Relaxed structures from a DFT study of AlBr3 adsorbed on Al-terminated Al3Ti(110)

They can include metastable forms and reference structures, such as a clean host or a free molecule. Learned potentials proposed many of the starting structures, and made any amorphous part.

A slab (Al67Br3Ti18), relaxed in rev-vdW-DF2 with the first 48 atoms held:
88
Lattice="10.842 0 0 -2.7105 12.9145 0 0 0 25" pbc="T T F"
Al 1.355 2.152 6
Al 4.066 2.152 6
Al 6.776 2.152 6
Al 9.487 2.152 6
Al -1.355 6.457 6
Al 1.355 6.457 6
Al 4.066 6.457 6
Al 6.776 6.457 6
Al -1.355 10.762 6
Al 1.355 10.762 6
Al 4.066 10.762 6
Al 6.776 10.762 6
Al 0 0 7.355
Ti 2.711 0 7.355
Al 5.421 0 7.355
Ti 8.132 0 7.355
Ti 0 4.305 7.355
Al 2.71 4.305 7.355
Ti 5.421 4.305 7.355
Al 8.132 4.305 7.355
Al 0 8.61 7.355
Ti 2.711 8.61 7.355
Al 5.421 8.61 7.355
Ti 8.131 8.61 7.355
Al 1.355 2.152 8.71
Al 4.066 2.152 8.71
Al 6.776 2.152 8.71
Al 9.487 2.152 8.71
Al -1.355 6.457 8.71
Al 1.355 6.457 8.71
Al 4.066 6.457 8.71
Al 6.776 6.457 8.71
Al -1.355 10.762 8.71
Al 1.355 10.762 8.71
Al 4.066 10.762 8.71
Al 6.776 10.762 8.71
Ti 0 0 10.066
Al 2.711 0 10.066
Ti 5.421 0 10.066
Al 8.132 0 10.066
Al 0 4.305 10.066
Ti 2.71 4.305 10.066
Al 5.421 4.305 10.066
Ti 8.132 4.305 10.066
Ti 0 8.61 10.066
Al 2.711 8.61 10.066
Ti 5.421 8.61 10.066
Al 8.131 8.61 10.066
Al 6.771 2.148 11.409
Al 1.352 2.155 11.41
Al 4.062 2.152 11.41
Al 9.482 2.154 11.411
Al -1.352 6.459 11.386
Al 1.361 6.461 11.426
Al 4.068 6.457 11.376
Al 6.778 6.455 11.404
Al -1.353 10.761 11.384
Al 1.362 10.757 11.424
Al 4.068 10.762 11.379
Al 6.777 10.763 11.406
Ti -0.012 4.313 12.776
Ti 5.42 4.305 12.783
Ti 2.733 8.609 12.818
Ti 8.141 8.609 12.769
Ti -0.011 12.911 12.777
Ti 5.42 12.91 12.781
Al 5.453 8.611 12.908
Al 10.835 0.016 12.968
Al 2.702 4.329 12.985
Al 8.123 4.292 12.964
Al 0.011 8.608 12.97
Al 2.702 12.887 12.981
Al 9.46 6.449 14.024
Al 4.114 6.458 14
Al -1.382 10.771 14.023
Al 4.116 10.76 14.002
Al 4.056 2.142 14.066
Al 6.769 2.15 14.064
Al 1.353 2.161 14.066
Al 9.485 2.156 14.067
Al 6.787 6.468 14.062
Al 6.788 10.753 14.066
Al 1.326 6.433 14.171
Al 1.326 10.784 14.167
Al 2.795 8.61 15.54
Br 1.456 6.74 16.671
Br 1.453 10.48 16.669
Br 4.689 8.61 16.935

A slab (Al67Br3Ti18), relaxed in rev-vdW-DF2 with the first 48 atoms held:
88
Lattice="10.842 0 0 -2.7105 12.9145 0 0 0 25" pbc="T T F"
Al 1.355 2.152 6
Al 4.066 2.152 6
Al 6.776 2.152 6
Al 9.487 2.152 6
Al -1.355 6.457 6
Al 1.355 6.457 6
Al 4.066 6.457 6
Al 6.776 6.457 6
Al -1.355 10.762 6
Al 1.355 10.762 6
Al 4.066 10.762 6
Al 6.776 10.762 6
Al 0 0 7.355
Ti 2.711 0 7.355
Al 5.421 0 7.355
Ti 8.132 0 7.355
Ti 0 4.305 7.355
Al 2.71 4.305 7.355
Ti 5.421 4.305 7.355
Al 8.132 4.305 7.355
Al 0 8.61 7.355
Ti 2.711 8.61 7.355
Al 5.421 8.61 7.355
Ti 8.131 8.61 7.355
Al 1.355 2.152 8.71
Al 4.066 2.152 8.71
Al 6.776 2.152 8.71
Al 9.487 2.152 8.71
Al -1.355 6.457 8.71
Al 1.355 6.457 8.71
Al 4.066 6.457 8.71
Al 6.776 6.457 8.71
Al -1.355 10.762 8.71
Al 1.355 10.762 8.71
Al 4.066 10.762 8.71
Al 6.776 10.762 8.71
Ti 0 0 10.066
Al 2.711 0 10.066
Ti 5.421 0 10.066
Al 8.132 0 10.066
Al 0 4.305 10.066
Ti 2.71 4.305 10.066
Al 5.421 4.305 10.066
Ti 8.132 4.305 10.066
Ti 0 8.61 10.066
Al 2.711 8.61 10.066
Ti 5.421 8.61 10.066
Al 8.131 8.61 10.066
Al 6.782 2.147 11.423
Al 1.356 2.154 11.406
Al 4.068 2.151 11.384
Al 9.489 2.151 11.38
Al 1.351 6.458 11.411
Al 4.063 6.46 11.411
Al 6.773 6.457 11.411
Al 9.482 6.453 11.409
Al -1.355 10.76 11.404
Al 1.357 10.764 11.386
Al 4.07 10.766 11.425
Al 6.777 10.763 11.377
Ti 2.72 -0.001 12.768
Ti 8.153 0 12.818
Ti -0.001 4.299 12.781
Ti 5.41 4.3 12.777
Ti 2.698 8.618 12.776
Ti 8.13 8.609 12.783
Al 0.031 0.001 12.909
Al 2.703 4.32 12.968
Al 8.123 4.277 12.982
Al -0.009 8.596 12.965
Al 5.412 8.633 12.986
Al 2.721 12.913 12.97
Al 4.037 2.161 14.023
Al 9.535 2.151 14.003
Al 1.33 10.754 14.024
Al 6.825 10.763 13.999
Al 1.364 2.143 14.064
Al 6.766 6.446 14.067
Al 1.352 6.46 14.068
Al 4.062 6.465 14.067
Al 9.478 6.454 14.065
Al -1.344 10.772 14.062
Al 6.745 2.175 14.167
Al 4.037 10.737 14.168
Al 5.499 12.913 15.539
Br 6.871 1.867 16.668
Br 4.157 11.043 16.669
Br 7.392 12.9 16.936

A slab (Al67Br3Ti18), relaxed in rev-vdW-DF2 with the first 48 atoms held:
88
Lattice="10.842 0 0 -2.7105 12.9145 0 0 0 25" pbc="T T F"
Al 1.355 2.152 6
Al 4.066 2.152 6
Al 6.776 2.152 6
Al 9.487 2.152 6
Al -1.355 6.457 6
Al 1.355 6.457 6
Al 4.066 6.457 6
Al 6.776 6.457 6
Al -1.355 10.762 6
Al 1.355 10.762 6
Al 4.066 10.762 6
Al 6.776 10.762 6
Al 0 0 7.355
Ti 2.711 0 7.355
Al 5.421 0 7.355
Ti 8.132 0 7.355
Ti 0 4.305 7.355
Al 2.71 4.305 7.355
Ti 5.421 4.305 7.355
Al 8.132 4.305 7.355
Al 0 8.61 7.355
Ti 2.711 8.61 7.355
Al 5.421 8.61 7.355
Ti 8.131 8.61 7.355
Al 1.355 2.152 8.71
Al 4.066 2.152 8.71
Al 6.776 2.152 8.71
Al 9.487 2.152 8.71
Al -1.355 6.457 8.71
Al 1.355 6.457 8.71
Al 4.066 6.457 8.71
Al 6.776 6.457 8.71
Al -1.355 10.762 8.71
Al 1.355 10.762 8.71
Al 4.066 10.762 8.71
Al 6.776 10.762 8.71
Ti 0 0 10.066
Al 2.711 0 10.066
Ti 5.421 0 10.066
Al 8.132 0 10.066
Al 0 4.305 10.066
Ti 2.71 4.305 10.066
Al 5.421 4.305 10.066
Ti 8.132 4.305 10.066
Ti 0 8.61 10.066
Al 2.711 8.61 10.066
Ti 5.421 8.61 10.066
Al 8.131 8.61 10.066
Al 1.351 2.151 11.416
Al 4.066 2.151 11.396
Al 6.778 2.153 11.409
Al 9.486 2.151 11.376
Al 1.355 6.447 11.411
Al 4.065 6.454 11.374
Al 6.774 6.46 11.388
Al 9.486 6.454 11.402
Al -1.354 10.762 11.413
Al 1.357 10.76 11.411
Al 4.067 10.764 11.41
Al 6.78 10.767 11.41
Ti 2.721 0.005 12.781
Ti 8.133 0.007 12.781
Ti -0.005 4.304 12.803
Ti 5.415 4.31 12.767
Ti 2.72 8.603 12.77
Ti 8.129 8.606 12.787
Al 8.111 4.333 12.907
Al 0.005 0.028 12.976
Al 2.709 4.308 12.955
Al 0 8.588 13.014
Al 5.426 8.64 12.958
Al 2.717 12.909 12.97
Al 4.087 2.15 14.042
Al 9.444 2.17 13.994
Al 4.097 6.469 14.007
Al 6.754 6.462 14.033
Al 1.384 2.118 14.148
Al 6.769 2.168 14.064
Al 9.434 6.445 14.102
Al 1.394 6.497 14.134
Al -1.349 10.772 14.069
Al 1.358 10.759 14.065
Al 4.065 10.762 14.067
Al 6.786 10.766 14.066
Al 0.063 4.359 15.481
Br 1.703 5.983 16.608
Br 0.886 2.354 16.721
Br 9.044 5.274 16.722

A slab (Al67Br3Ti18), relaxed in rev-vdW-DF2 with the first 48 atoms held:
88
Lattice="10.842 0 0 -2.7105 12.9145 0 0 0 25" pbc="T T F"
Al 1.355 2.152 6
Al 4.066 2.152 6
Al 6.776 2.152 6
Al 9.487 2.152 6
Al -1.355 6.457 6
Al 1.355 6.457 6
Al 4.066 6.457 6
Al 6.776 6.457 6
Al -1.355 10.762 6
Al 1.355 10.762 6
Al 4.066 10.762 6
Al 6.776 10.762 6
Al 0 0 7.355
Ti 2.711 0 7.355
Al 5.421 0 7.355
Ti 8.132 0 7.355
Ti 0 4.305 7.355
Al 2.71 4.305 7.355
Ti 5.421 4.305 7.355
Al 8.132 4.305 7.355
Al 0 8.61 7.355
Ti 2.711 8.61 7.355
Al 5.421 8.61 7.355
Ti 8.131 8.61 7.355
Al 1.355 2.152 8.71
Al 4.066 2.152 8.71
Al 6.776 2.152 8.71
Al 9.487 2.152 8.71
Al -1.355 6.457 8.71
Al 1.355 6.457 8.71
Al 4.066 6.457 8.71
Al 6.776 6.457 8.71
Al -1.355 10.762 8.71
Al 1.355 10.762 8.71
Al 4.066 10.762 8.71
Al 6.776 10.762 8.71
Ti 0 0 10.066
Al 2.711 0 10.066
Ti 5.421 0 10.066
Al 8.132 0 10.066
Al 0 4.305 10.066
Ti 2.71 4.305 10.066
Al 5.421 4.305 10.066
Ti 8.132 4.305 10.066
Ti 0 8.61 10.066
Al 2.711 8.61 10.066
Ti 5.421 8.61 10.066
Al 8.131 8.61 10.066
Al 1.355 2.163 11.409
Al 4.065 2.155 11.372
Al 6.774 2.151 11.388
Al 9.486 2.157 11.405
Al -1.355 6.458 11.374
Al 1.352 6.459 11.417
Al 4.065 6.458 11.398
Al 6.778 6.457 11.407
Al -1.354 10.762 11.411
Al 1.356 10.757 11.41
Al 4.07 10.76 11.412
Al 6.778 10.765 11.411
Ti 2.72 0.002 12.77
Ti 8.13 0.011 12.785
Ti -0.004 4.304 12.803
Ti 5.416 4.302 12.766
Ti 2.722 8.601 12.78
Ti 8.133 8.606 12.782
Al 8.112 4.272 12.905
Al 0.001 0.026 13.012
Al 2.711 4.304 12.957
Al 0.007 8.582 12.979
Al 5.43 8.616 12.967
Al 2.714 12.882 12.96
Al 4.098 2.141 14.005
Al 6.754 2.145 14.033
Al 9.449 6.438 13.992
Al 4.089 6.459 14.044
Al 1.398 2.113 14.129
Al 9.435 2.163 14.111
Al 6.771 6.442 14.061
Al 1.389 6.494 14.147
Al -1.346 10.765 14.065
Al 1.356 10.752 14.067
Al 4.072 10.758 14.069
Al 6.782 10.764 14.066
Al 0.079 4.251 15.476
Br 1.716 2.632 16.606
Br 9.062 3.312 16.711
Br 0.876 6.253 16.728
